Relaxed structures from a DFT study of the reaction MoO2Cl2 → MoO2Cl* + Cl* (dissociative adsorption) on bare Cu(110)

They can include metastable forms and reference structures, such as a clean host or a free molecule. Learned potentials proposed many of the starting structures, and made any amorphous part.

A slab (Cl2Cu72MoO2), relaxed in r2SCAN+rVV10 with the first 24 atoms held:
77
Lattice="10.07 0 0 0 10.6809 0 0 0 25" pbc="T T F"
Cu 1.259 1.78 6
Cu 3.776 1.78 6
Cu 6.294 1.78 6
Cu 8.811 1.78 6
Cu 1.259 5.34 6
Cu 3.776 5.34 6
Cu 6.294 5.34 6
Cu 8.811 5.34 6
Cu 1.259 8.901 6
Cu 3.776 8.901 6
Cu 6.294 8.901 6
Cu 8.811 8.901 6
Cu 0 0 7.259
Cu 2.518 0 7.259
Cu 5.035 0 7.259
Cu 7.552 0 7.259
Cu 0 3.56 7.259
Cu 2.518 3.56 7.259
Cu 5.035 3.56 7.259
Cu 7.552 3.56 7.259
Cu 0 7.121 7.259
Cu 2.518 7.121 7.259
Cu 5.035 7.121 7.259
Cu 7.552 7.121 7.259
Cu 1.258 1.792 8.5
Cu 3.772 1.792 8.506
Cu 6.293 1.788 8.504
Cu 8.817 1.787 8.508
Cu 3.771 5.337 8.512
Cu 6.295 5.337 8.51
Cu 8.819 5.337 8.52
Cu 1.263 8.89 8.501
Cu 3.774 8.89 8.511
Cu 6.293 8.893 8.519
Cu 8.81 8.897 8.496
Cu 1.256 5.342 8.554
Cu 7.546 0.01 9.737
Cu 0.002 10.676 9.737
Cu 2.521 10.671 9.742
Cu 5.038 10.679 9.742
Cu 0.002 3.563 9.812
Cu 2.51 3.573 9.798
Cu 5.037 3.558 9.795
Cu 7.558 3.556 9.759
Cu 2.513 7.111 9.808
Cu 5.035 7.116 9.763
Cu 7.559 7.114 9.764
Cu 10.066 7.122 9.781
Cu 1.269 1.755 11.024
Cu 3.781 1.76 11.017
Cu 6.291 1.773 11.048
Cu 8.819 1.76 11.045
Cu 3.79 5.339 11.032
Cu 1.268 8.895 11.038
Cu 8.788 8.936 11.02
Cu 6.297 5.323 11.068
Cu 8.805 5.327 11.064
Cu 3.783 8.9 11.057
Cu 6.292 8.92 11.056
Cu 1.24 5.344 11.178
Cu 7.549 0.009 12.201
Cu 7.558 3.526 12.184
Cu 5.065 7.133 12.192
Cu 7.519 7.147 12.191
Cu 9.979 7.239 12.23
Cu 0.003 10.668 12.184
Cu 2.521 10.668 12.187
Cu 5.036 10.676 12.198
Cu 0.005 3.477 12.297
Cu 2.531 3.517 12.261
Cu 5.067 3.539 12.289
Cu 2.594 7.159 12.308
Mo 1.083 5.6 13.835
Cl 3.793 3.41 14.131
O 9.802 6.686 14.085
O 2.582 6.439 14.15
Cl 0.201 3.528 14.607

A slab (Cl2Cu72MoO2), relaxed in r2SCAN+rVV10 with the first 24 atoms held:
77
Lattice="10.07 0 0 0 10.6809 0 0 0 25" pbc="T T F"
Cu 1.259 1.78 6
Cu 3.776 1.78 6
Cu 6.294 1.78 6
Cu 8.811 1.78 6
Cu 1.259 5.34 6
Cu 3.776 5.34 6
Cu 6.294 5.34 6
Cu 8.811 5.34 6
Cu 1.259 8.901 6
Cu 3.776 8.901 6
Cu 6.294 8.901 6
Cu 8.811 8.901 6
Cu 0 0 7.259
Cu 2.518 0 7.259
Cu 5.035 0 7.259
Cu 7.552 0 7.259
Cu 0 3.56 7.259
Cu 2.518 3.56 7.259
Cu 5.035 3.56 7.259
Cu 7.552 3.56 7.259
Cu 0 7.121 7.259
Cu 2.518 7.121 7.259
Cu 5.035 7.121 7.259
Cu 7.552 7.121 7.259
Cu 1.254 1.777 8.506
Cu 3.781 1.781 8.501
Cu 6.292 1.777 8.524
Cu 8.81 1.778 8.515
Cu 1.257 5.343 8.507
Cu 3.777 5.342 8.513
Cu 6.296 5.334 8.519
Cu 8.813 5.345 8.518
Cu 1.258 8.903 8.515
Cu 3.777 8.899 8.505
Cu 6.294 8.905 8.515
Cu 8.813 8.901 8.513
Cu 2.526 0.011 9.759
Cu 7.554 0.002 9.763
Cu 10.062 0.007 9.801
Cu 2.517 3.561 9.751
Cu 5.035 3.565 9.759
Cu 7.556 3.557 9.759
Cu 10.066 3.559 9.755
Cu 0.003 7.123 9.793
Cu 2.514 7.111 9.78
Cu 5.043 7.11 9.754
Cu 7.551 7.118 9.758
Cu 5.029 10.68 9.798
Cu 3.775 1.787 11.038
Cu 1.259 5.335 11.044
Cu 1.264 8.919 11.033
Cu 3.789 8.87 11.021
Cu 1.257 1.776 11.056
Cu 6.287 1.78 11.079
Cu 8.814 1.774 11.075
Cu 6.299 5.33 11.067
Cu 8.816 5.344 11.078
Cu 3.768 5.35 11.078
Cu 6.293 8.904 11.065
Cu 8.81 8.895 11.052
Cu 7.54 0.001 12.195
Cu 0.001 3.558 12.2
Cu 2.515 3.56 12.192
Cu 5.032 3.566 12.205
Cu 7.554 3.557 12.21
Cu 5.05 7.109 12.196
Cu 7.546 7.119 12.197
Cu 2.529 10.654 12.208
Cu 5.04 0 12.28
Cu 10.057 0.009 12.311
Cu 2.54 7.127 12.276
Cu 10.048 7.096 12.281
O 1.261 7.487 13.774
Mo 1.535 9.212 14.2
O 0.052 10.104 14.194
Cl 3.693 10.565 14.246
Cl 2.082 9.016 16.416

A slab (Cl2Cu72MoO2), relaxed in r2SCAN+rVV10 with the first 24 atoms held:
77
Lattice="10.07 0 0 0 10.6809 0 0 0 25" pbc="T T F"
Cu 1.259 1.78 6
Cu 3.776 1.78 6
Cu 6.294 1.78 6
Cu 8.811 1.78 6
Cu 1.259 5.34 6
Cu 3.776 5.34 6
Cu 6.294 5.34 6
Cu 8.811 5.34 6
Cu 1.259 8.901 6
Cu 3.776 8.901 6
Cu 6.294 8.901 6
Cu 8.811 8.901 6
Cu 0 0 7.259
Cu 2.518 0 7.259
Cu 5.035 0 7.259
Cu 7.552 0 7.259
Cu 0 3.56 7.259
Cu 2.518 3.56 7.259
Cu 5.035 3.56 7.259
Cu 7.552 3.56 7.259
Cu 0 7.121 7.259
Cu 2.518 7.121 7.259
Cu 5.035 7.121 7.259
Cu 7.552 7.121 7.259
Cu 1.252 1.782 8.505
Cu 3.776 1.778 8.51
Cu 6.301 1.782 8.505
Cu 8.811 1.775 8.528
Cu 1.261 5.341 8.519
Cu 3.776 5.344 8.511
Cu 6.292 5.341 8.518
Cu 8.811 5.338 8.514
Cu 1.26 8.897 8.504
Cu 3.776 8.902 8.522
Cu 6.293 8.897 8.504
Cu 8.811 8.907 8.504
Cu 2.505 0.014 9.768
Cu 5.049 0.014 9.766
Cu 2.512 3.558 9.754
Cu 5.04 3.558 9.755
Cu 7.559 3.563 9.761
Cu 10.064 3.562 9.761
Cu 2.526 7.111 9.799
Cu 5.027 7.111 9.798
Cu 7.553 7.112 9.754
Cu 10.068 7.111 9.754
Cu 0.006 10.679 9.789
Cu 7.546 10.679 9.79
Cu 1.247 1.785 11.048
Cu 6.306 1.784 11.049
Cu 3.776 5.313 11.049
Cu 1.278 8.878 11.006
Cu 3.776 8.934 11.041
Cu 6.274 8.879 11.006
Cu 8.811 8.896 11.033
Cu 8.811 1.745 11.105
Cu 3.776 1.796 11.051
Cu 1.27 5.347 11.085
Cu 6.282 5.347 11.086
Cu 8.81 5.331 11.068
Cu 2.511 3.546 12.206
Cu 5.04 3.546 12.207
Cu 7.554 3.557 12.205
Cu 10.068 3.557 12.205
Cu 7.556 7.117 12.19
Cu 10.064 7.116 12.19
Cu 2.542 0.07 12.266
Cu 5.009 0.066 12.264
Cu 2.516 7.085 12.305
Cu 5.033 7.089 12.304
Cu 0.016 10.645 12.256
Cu 7.537 10.645 12.26
O 3.776 7.582 13.776
Mo 3.782 9.392 14.131
Cl 1.273 9.728 14.11
Cl 6.304 9.706 14.104
O 3.795 10.12 15.643

A slab (Cl2Cu72MoO2, net moment 1 μB), relaxed in r2SCAN+rVV10 with the first 24 atoms held:
77
Lattice="10.07 0 0 0 10.6809 0 0 0 25" pbc="T T F"
Cu 1.259 1.78 6
Cu 3.776 1.78 6
Cu 6.294 1.78 6
Cu 8.811 1.78 6
Cu 1.259 5.34 6
Cu 3.776 5.34 6
Cu 6.294 5.34 6
Cu 8.811 5.34 6
Cu 1.259 8.901 6
Cu 3.776 8.901 6
Cu 6.294 8.901 6
Cu 8.811 8.901 6
Cu 0 0 7.259
Cu 2.518 0 7.259
Cu 5.035 0 7.259
Cu 7.552 0 7.259
Cu 0 3.56 7.259
Cu 2.518 3.56 7.259
Cu 5.035 3.56 7.259
Cu 7.552 3.56 7.259
Cu 0 7.121 7.259
Cu 2.518 7.121 7.259
Cu 5.035 7.121 7.259
Cu 7.552 7.121 7.259
Cu 1.253 1.782 8.506
Cu 3.776 1.778 8.51
Cu 6.299 1.782 8.506
Cu 8.811 1.777 8.526
Cu 1.261 5.34 8.517
Cu 3.776 5.344 8.512
Cu 6.292 5.34 8.517
Cu 8.811 5.338 8.515
Cu 1.26 8.898 8.502
Cu 3.776 8.901 8.521
Cu 6.293 8.897 8.502
Cu 8.811 8.908 8.504
Cu 0.006 0 9.787
Cu 2.505 0.014 9.769
Cu 5.048 0.014 9.769
Cu 7.547 0 9.787
Cu 2.513 3.559 9.756
Cu 5.04 3.559 9.756
Cu 7.558 3.562 9.76
Cu 10.065 3.562 9.76
Cu -0.001 7.111 9.753
Cu 2.524 7.11 9.799
Cu 5.029 7.11 9.799
Cu 7.554 7.111 9.754
Cu 1.248 1.785 11.049
Cu 6.305 1.785 11.049
Cu 1.276 8.88 11.001
Cu 3.776 8.93 11.034
Cu 6.276 8.88 11.001
Cu 8.811 8.898 11.032
Cu 8.811 1.746 11.104
Cu 3.776 1.795 11.052
Cu 1.271 5.348 11.086
Cu 3.776 5.316 11.052
Cu 6.282 5.348 11.086
Cu 8.811 5.329 11.068
Cu 2.512 3.547 12.207
Cu 5.04 3.547 12.207
Cu 7.554 3.557 12.205
Cu 10.069 3.557 12.205
Cu 7.559 7.117 12.187
Cu 10.064 7.117 12.187
Cu 2.547 0.066 12.267
Cu 5.006 0.066 12.265
Cu 2.514 7.092 12.309
Cu 5.038 7.092 12.309
Cu 0.018 10.647 12.254
Cu 7.535 10.647 12.254
O 3.777 7.58 13.762
Cl 1.266 9.714 14.103
Cl 6.291 9.709 14.103
Mo 3.779 9.393 14.197
O 3.779 10.101 15.716

A slab (Cl2Cu72MoO2), relaxed in r2SCAN+rVV10 with the first 24 atoms held:
77
Lattice="10.07 0 0 0 10.6809 0 0 0 25" pbc="T T F"
Cu 1.259 1.78 6
Cu 3.776 1.78 6
Cu 6.294 1.78 6
Cu 8.811 1.78 6
Cu 1.259 5.34 6
Cu 3.776 5.34 6
Cu 6.294 5.34 6
Cu 8.811 5.34 6
Cu 1.259 8.901 6
Cu 3.776 8.901 6
Cu 6.294 8.901 6
Cu 8.811 8.901 6
Cu 0 0 7.259
Cu 2.518 0 7.259
Cu 5.035 0 7.259
Cu 7.552 0 7.259
Cu 0 3.56 7.259
Cu 2.518 3.56 7.259
Cu 5.035 3.56 7.259
Cu 7.552 3.56 7.259
Cu 0 7.121 7.259
Cu 2.518 7.121 7.259
Cu 5.035 7.121 7.259
Cu 7.552 7.121 7.259
Cu 1.263 1.769 8.505
Cu 3.777 1.768 8.499
Cu 6.288 1.773 8.508
Cu 8.812 1.772 8.504
Cu 6.295 5.345 8.496
Cu 8.812 5.348 8.518
Cu 1.261 5.351 8.51
Cu 3.772 5.351 8.501
Cu 1.264 8.904 8.512
Cu 6.286 8.904 8.52
Cu 8.81 8.905 8.509
Cu 3.779 8.899 8.554
Cu 2.514 3.57 9.741
Cu 5.033 3.566 9.736
Cu 7.559 3.551 9.736
Cu 10.067 3.562 9.741
Cu 7.547 0.004 9.758
Cu 10.068 0.002 9.795
Cu 0 7.125 9.762
Cu 2.522 7.129 9.806
Cu 5.039 7.119 9.781
Cu 7.546 7.128 9.764
Cu 2.526 10.669 9.797
Cu 5.033 10.678 9.811
Cu 1.254 1.801 11.017
Cu 3.766 1.806 11.022
Cu 6.287 1.801 11.043
Cu 8.814 1.787 11.047
Cu 3.767 5.347 11.038
Cu 6.316 5.305 11.02
Cu 1.246 8.902 11.031
Cu 1.252 5.341 11.055
Cu 8.813 5.32 11.055
Cu 6.3 8.914 11.063
Cu 8.808 8.918 11.068
Cu 3.795 8.897 11.175
Cu 7.547 0.035 12.183
Cu 2.514 3.574 12.185
Cu 5.032 3.573 12.183
Cu 7.557 3.55 12.2
Cu 10.069 3.565 12.197
Cu 5.126 7.002 12.231
Cu 7.586 7.094 12.19
Cu 10.04 7.108 12.191
Cu 2.504 0.043 12.258
Cu 10.039 0.021 12.289
Cu 5.03 0.085 12.294
Cu 2.44 7.081 12.306
Mo 3.95 8.645 13.832
Cl 1.247 0.141 14.13
O 5.305 7.564 14.084
O 2.455 7.799 14.148
Cl 4.834 0.037 14.605

A slab (Cl2Cu72MoO2), relaxed in r2SCAN+rVV10 with the first 24 atoms held:
77
Lattice="10.07 0 0 0 10.6809 0 0 0 25" pbc="T T F"
Cu 1.259 1.78 6
Cu 3.776 1.78 6
Cu 6.294 1.78 6
Cu 8.811 1.78 6
Cu 1.259 5.34 6
Cu 3.776 5.34 6
Cu 6.294 5.34 6
Cu 8.811 5.34 6
Cu 1.259 8.901 6
Cu 3.776 8.901 6
Cu 6.294 8.901 6
Cu 8.811 8.901 6
Cu 0 0 7.259
Cu 2.518 0 7.259
Cu 5.035 0 7.259
Cu 7.552 0 7.259
Cu 0 3.56 7.259
Cu 2.518 3.56 7.259
Cu 5.035 3.56 7.259
Cu 7.552 3.56 7.259
Cu 0 7.121 7.259
Cu 2.518 7.121 7.259
Cu 5.035 7.121 7.259
Cu 7.552 7.121 7.259
Cu 3.771 1.777 8.513
Cu 6.295 1.777 8.51
Cu 8.819 1.777 8.52
Cu 1.263 5.33 8.501
Cu 3.774 5.329 8.511
Cu 6.293 5.332 8.519
Cu 8.81 5.336 8.496
Cu 1.258 8.913 8.499
Cu 3.772 8.912 8.506
Cu 6.293 8.909 8.504
Cu 8.817 8.908 8.508
Cu 1.256 1.782 8.554
Cu 0.003 7.115 9.737
Cu 2.522 7.111 9.742
Cu 5.038 7.118 9.743
Cu 7.545 7.131 9.736
Cu 0.002 0.003 9.812
Cu 2.51 0.012 9.798
Cu 2.514 3.551 9.808
Cu 5.035 3.555 9.763
Cu 7.559 3.553 9.766
Cu 10.066 3.562 9.781
Cu 5.037 10.68 9.795
Cu 7.558 10.677 9.76
Cu 3.789 1.778 11.033
Cu 1.268 5.335 11.038
Cu 8.787 5.377 11.019
Cu 1.269 8.875 11.023
Cu 3.781 8.88 11.017
Cu 6.291 8.894 11.047
Cu 8.819 8.88 11.044
Cu 6.298 1.763 11.069
Cu 8.806 1.767 11.065
Cu 3.782 5.339 11.058
Cu 6.291 5.36 11.056
Cu 1.241 1.783 11.176
Cu 5.064 3.572 12.192
Cu 7.518 3.587 12.193
Cu 9.976 3.682 12.23
Cu 0.003 7.108 12.184
Cu 2.521 7.108 12.187
Cu 5.036 7.116 12.198
Cu 7.548 7.131 12.201
Cu 7.559 10.646 12.184
Cu 2.593 3.596 12.307
Cu 0.007 10.594 12.296
Cu 2.533 10.635 12.262
Cu 5.069 10.66 12.289
Mo 1.075 2.04 13.835
O 9.789 3.12 14.084
Cl 3.796 10.528 14.13
O 2.573 2.879 14.152
Cl 0.197 10.645 14.606

A slab (Cl2Cu72MoO2), relaxed in r2SCAN+rVV10 with the first 24 atoms held:
77
Lattice="10.07 0 0 0 10.6809 0 0 0 25" pbc="T T F"
Cu 1.259 1.78 6
Cu 3.776 1.78 6
Cu 6.294 1.78 6
Cu 8.811 1.78 6
Cu 1.259 5.34 6
Cu 3.776 5.34 6
Cu 6.294 5.34 6
Cu 8.811 5.34 6
Cu 1.259 8.901 6
Cu 3.776 8.901 6
Cu 6.294 8.901 6
Cu 8.811 8.901 6
Cu 0 0 7.259
Cu 2.518 0 7.259
Cu 5.035 0 7.259
Cu 7.552 0 7.259
Cu 0 3.56 7.259
Cu 2.518 3.56 7.259
Cu 5.035 3.56 7.259
Cu 7.552 3.56 7.259
Cu 0 7.121 7.259
Cu 2.518 7.121 7.259
Cu 5.035 7.121 7.259
Cu 7.552 7.121 7.259
Cu 1.257 1.785 8.502
Cu 3.783 1.786 8.5
Cu 6.293 1.772 8.523
Cu 8.81 1.779 8.501
Cu 1.259 5.338 8.501
Cu 3.776 5.344 8.507
Cu 6.292 5.343 8.515
Cu 8.813 5.343 8.507
Cu 1.257 8.9 8.528
Cu 3.772 8.894 8.524
Cu 6.29 8.903 8.517
Cu 8.814 8.899 8.512
Cu 2.531 0.012 9.731
Cu 7.548 3.562 9.748
Cu 10.064 0.007 9.793
Cu 2.527 3.557 9.787
Cu 5.034 3.563 9.754
Cu 10.065 3.555 9.785
Cu 0.003 7.119 9.794
Cu 2.516 7.121 9.789
Cu 5.034 7.119 9.762
Cu 7.551 7.12 9.754
Cu 5.024 10.674 9.769
Cu 7.559 10.675 9.768
Cu 1.265 1.782 11.021
Cu 8.803 1.795 11.043
Cu 1.264 5.319 11.007
Cu 6.29 5.334 11.048
Cu 3.772 1.787 11.057
Cu 6.286 1.78 11.059
Cu 3.766 5.338 11.067
Cu 8.813 5.327 11.053
Cu 1.25 8.922 11.061
Cu 3.779 8.876 11.085
Cu 6.299 8.898 11.074
Cu 8.819 8.886 11.061
Cu 5.032 0.004 12.206
Cu 7.536 0.013 12.2
Cu 5.04 3.562 12.195
Cu 7.536 3.561 12.191
Cu 5.051 7.099 12.206
Cu 7.548 7.101 12.188
Cu 2.526 10.664 12.178
Cu 10.059 0.062 12.281
Cu 2.538 3.559 12.297
Cu 10.042 3.554 12.285
Cu 10.047 7.045 12.278
Cu 2.537 7.096 12.282
O 1.264 7.358 13.77
Mo 1.493 9.159 13.952
Cl 1.241 3.506 14.12
Cl 9.561 10.265 14.497
O 2.724 9.666 14.974

A slab (Cl2Cu72MoO2), relaxed in r2SCAN+rVV10 with the first 24 atoms held:
77
Lattice="10.07 0 0 0 10.6809 0 0 0 25" pbc="T T F"
Cu 1.259 1.78 6
Cu 3.776 1.78 6
Cu 6.294 1.78 6
Cu 8.811 1.78 6
Cu 1.259 5.34 6
Cu 3.776 5.34 6
Cu 6.294 5.34 6
Cu 8.811 5.34 6
Cu 1.259 8.901 6
Cu 3.776 8.901 6
Cu 6.294 8.901 6
Cu 8.811 8.901 6
Cu 0 0 7.259
Cu 2.518 0 7.259
Cu 5.035 0 7.259
Cu 7.552 0 7.259
Cu 0 3.56 7.259
Cu 2.518 3.56 7.259
Cu 5.035 3.56 7.259
Cu 7.552 3.56 7.259
Cu 0 7.121 7.259
Cu 2.518 7.121 7.259
Cu 5.035 7.121 7.259
Cu 7.552 7.121 7.259
Cu 1.258 1.768 8.5
Cu 3.772 1.768 8.506
Cu 6.293 1.772 8.504
Cu 8.817 1.773 8.508
Cu 6.293 5.349 8.519
Cu 8.81 5.344 8.496
Cu 1.263 5.351 8.502
Cu 3.774 5.352 8.511
Cu 3.771 8.904 8.512
Cu 6.295 8.905 8.51
Cu 8.819 8.904 8.52
Cu 1.256 8.899 8.555
Cu 0.003 3.566 9.737
Cu 2.521 3.57 9.742
Cu 5.038 3.562 9.742
Cu 7.546 3.55 9.737
Cu 5.037 0.002 9.795
Cu 7.558 0.004 9.759
Cu 2.513 7.13 9.808
Cu 5.035 7.125 9.763
Cu 7.559 7.127 9.764
Cu 10.066 7.119 9.781
Cu 0.002 10.678 9.813
Cu 2.509 10.668 9.799
Cu 1.269 1.805 11.024
Cu 3.781 1.801 11.017
Cu 6.292 1.788 11.047
Cu 8.819 1.801 11.045
Cu 1.269 5.346 11.038
Cu 8.788 5.305 11.018
Cu 3.789 8.902 11.033
Cu 3.782 5.341 11.058
Cu 6.291 5.321 11.056
Cu 6.298 8.918 11.068
Cu 8.805 8.913 11.065
Cu 1.239 8.897 11.18
Cu 7.559 0.034 12.183
Cu 0.003 3.574 12.184
Cu 2.521 3.572 12.187
Cu 5.036 3.565 12.198
Cu 7.548 3.552 12.201
Cu 9.979 7 12.23
Cu 5.064 7.108 12.192
Cu 7.518 7.094 12.191
Cu 2.533 0.045 12.262
Cu 5.068 0.021 12.289
Cu 0.006 0.085 12.297
Cu 2.594 7.083 12.309
Mo 1.077 8.637 13.838
Cl 3.796 0.153 14.131
O 9.797 7.55 14.087
O 2.578 7.803 14.153
Cl 0.202 0.03 14.609

A slab (Cl2Cu72MoO2), relaxed in r2SCAN+rVV10 with the first 24 atoms held:
77
Lattice="10.07 0 0 0 10.6809 0 0 0 25" pbc="T T F"
Cu 1.259 1.78 6
Cu 3.776 1.78 6
Cu 6.294 1.78 6
Cu 8.811 1.78 6
Cu 1.259 5.34 6
Cu 3.776 5.34 6
Cu 6.294 5.34 6
Cu 8.811 5.34 6
Cu 1.259 8.901 6
Cu 3.776 8.901 6
Cu 6.294 8.901 6
Cu 8.811 8.901 6
Cu 0 0 7.259
Cu 2.518 0 7.259
Cu 5.035 0 7.259
Cu 7.552 0 7.259
Cu 0 3.56 7.259
Cu 2.518 3.56 7.259
Cu 5.035 3.56 7.259
Cu 7.552 3.56 7.259
Cu 0 7.121 7.259
Cu 2.518 7.121 7.259
Cu 5.035 7.121 7.259
Cu 7.552 7.121 7.259
Cu 1.254 1.783 8.492
Cu 3.779 1.777 8.495
Cu 6.299 1.774 8.503
Cu 8.812 1.772 8.52
Cu 1.261 5.34 8.5
Cu 3.778 5.344 8.496
Cu 8.807 5.342 8.507
Cu 6.291 5.354 8.516
Cu 1.262 8.896 8.517
Cu 3.775 8.903 8.545
Cu 6.287 8.897 8.52
Cu 8.813 8.904 8.518
Cu 5.045 3.555 9.74
Cu 7.55 3.565 9.748
Cu 2.514 0.008 9.765
Cu 5.046 0.009 9.786
Cu 2.519 3.552 9.772
Cu 10.06 3.567 9.776
Cu 2.528 7.117 9.792
Cu 5.023 7.128 9.799
Cu 7.55 7.125 9.762
Cu 10.066 7.116 9.754
Cu 0.01 10.667 9.783
Cu 7.547 10.669 9.766
Cu 1.24 1.802 10.998
Cu 3.783 1.79 11.035
Cu 6.311 1.788 11.036
Cu 1.253 5.326 11.013
Cu 3.778 5.295 11.011
Cu 8.803 5.322 11.046
Cu 8.818 1.801 11.059
Cu 6.283 5.346 11.059
Cu 1.266 8.861 11.066
Cu 3.772 8.948 11.116
Cu 6.282 8.886 11.082
Cu 8.808 8.89 11.078
Cu 7.592 0.018 12.191
Cu 10.052 0.007 12.22
Cu 2.45 0.077 12.199
Cu 5.049 3.551 12.185
Cu 7.54 3.564 12.195
Cu 7.552 7.098 12.202
Cu 10.051 7.09 12.186
Cu 5.113 0.089 12.284
Cu 2.541 3.55 12.273
Cu 10.042 3.569 12.294
Cu 2.484 7.001 12.267
Cu 5.027 7.057 12.286
O 3.711 7.289 13.844
Mo 3.752 9.099 13.756
Cl 1.273 3.557 14.116
O 5.156 10.037 14.163
Cl 1.799 10.261 14.414
